Relaxed structures from a DFT study of these cases:
- the sublimation Al2(mmp)2Cl4(s) → Al2(mmp)2Cl4(g); molecular crystal, 2 formula units per primitive cell, hypothetical packing copied from the Ga analogue
- the sublimation 1/2 Al2(mmp)2Cl4(s) → AlC5Cl2H11O2(g); molecular crystal, 2 formula units per primitive cell, hypothetical packing copied from the Ga analogue
- solid Al2(mmp)2Cl4; molecular crystal, 2 formula units per primitive cell, hypothetical packing copied from the Ga analogue
- gaseous Al2(mmp)2Cl4; 2 formula units per primitive cell, hypothetical packing copied from the Ga analogue
- gaseous AlC5Cl2H11O2, the monomer of Al2(mmp)2Cl4; 2 formula units per primitive cell, hypothetical packing copied from the Ga analogue

They can include metastable forms, forms that only their symmetry keeps from distorting, and reference structures, such as a clean host or a free molecule. Many lattices were held, and may come from another functional.

The crystal (AlC5Cl2H11O2), relaxed in rev-vdW-DF2 with the lattice free:
{"group": "P2_1/c", "cell": {"a": 8.43, "b": 13.346, "c": 9.274, "beta": 122.14}, "sites": [["Al", "4e", 0.1074, 0.0732, 0.9691], ["C", "4e", 0.1172, 0.2006, 0.4085], ["C", "4e", 0.1444, 0.7343, 0.5755], ["C", "4e", 0.2601, 0.6381, 0.6254], ["C", "4e", 0.3709, 0.6229, 0.8184], ["C", "4e", 0.3867, 0.6373, 0.5551], ["Cl", "4e", 0.1175, 0.0493, 0.7429], ["Cl", "4e", 0.3681, 0.1285, 0.1883], ["H", "4e", 0.0236, 0.1418, 0.322], ["H", "4e", 0.0824, 0.7466, 0.9399], ["H", "4e", 0.1952, 0.1727, 0.5402], ["H", "4e", 0.2133, 0.226, 0.3702], ["H", "4e", 0.2271, 0.7016, 0.1551], ["H", "4e", 0.2774, 0.6198, 0.8676], ["H", "4e", 0.3054, 0.6436, 0.4156], ["H", "4e", 0.451, 0.5526, 0.8519], ["H", "4e", 0.4691, 0.5678, 0.591], ["H", "4e", 0.4692, 0.6857, 0.88], ["H", "4e", 0.4856, 0.7005, 0.6094], ["O", "4e", 0.0052, 0.213, 0.895], ["O", "4e", 0.1169, 0.5597, 0.5438]]}

A free molecule (2 Al, 10 C, 4 Cl, 22 H and 4 O atoms), relaxed in rev-vdW-DF2:
42
pbc="F F F"
H 0.916 -2.474 3.833
H 1.374 -3.519 2.44
H -0.15 -3.856 3.34
H -0.916 2.474 -3.833
H -1.374 3.519 -2.44
H 0.15 3.856 -3.34
H -3.067 -1.603 -0.413
H -3.456 -2.547 1.055
H -1.898 -2.797 0.209
H -2.565 0.898 2.367
H -3.812 -0.39 2.42
H -3.534 0.526 0.917
H 3.067 1.603 0.413
H 3.456 2.547 -1.055
H 1.898 2.797 -0.209
H 2.565 -0.898 -2.367
H 3.812 0.39 -2.42
H 3.534 -0.526 -0.917
H -0.999 -0.775 3.296
H -1.964 -2.293 3.096
H 0.999 0.775 -3.296
H 1.964 2.293 -3.096
Cl 2.252 -0.418 2.09
Cl 1.263 -2.804 -0.509
Cl -2.252 0.418 -2.09
Cl -1.263 2.804 0.509
O -0.16 -2.228 2.054
O 0.16 2.228 -2.054
O -0.923 -0.33 0.63
O 0.923 0.33 -0.63
C 0.538 -3.072 2.99
C -0.538 3.072 -2.99
C -2.647 -2.046 0.499
C -3.04 0.088 1.797
C 2.647 2.046 -0.499
C 3.04 -0.088 -1.797
C -1.323 -1.557 2.585
C 1.323 1.557 -2.585
C -2.019 -0.954 1.365
C 2.019 0.954 -1.365
Al 0.77 -1.057 0.649
Al -0.77 1.057 -0.649

A free molecule (1 Al, 5 C, 2 Cl, 11 H and 2 O atoms), relaxed in rev-vdW-DF2:
21
pbc="F F F"
H 1.081 -2.817 0.731
H 2.628 -1.905 0.875
H 1.962 -2.275 -0.757
H -0.342 2.708 -0.971
H -0.199 1.459 -2.243
H 1.073 1.629 -0.994
H -2.806 0.086 0.147
H -2.481 0.398 -1.59
H -2.648 1.759 -0.446
H -0.928 -1.458 0.027
H -0.029 -0.99 -1.475
Cl 0.396 -1.024 3.454
Cl 2.621 1.394 2.095
O -0.563 1.084 1.102
O 1.02 -0.765 0.316
C 1.713 -2.034 0.286
C -0.011 1.681 -1.18
C -2.269 0.734 -0.562
C -0.243 -0.722 -0.429
C -0.773 0.716 -0.263
Al 0.799 0.341 1.879
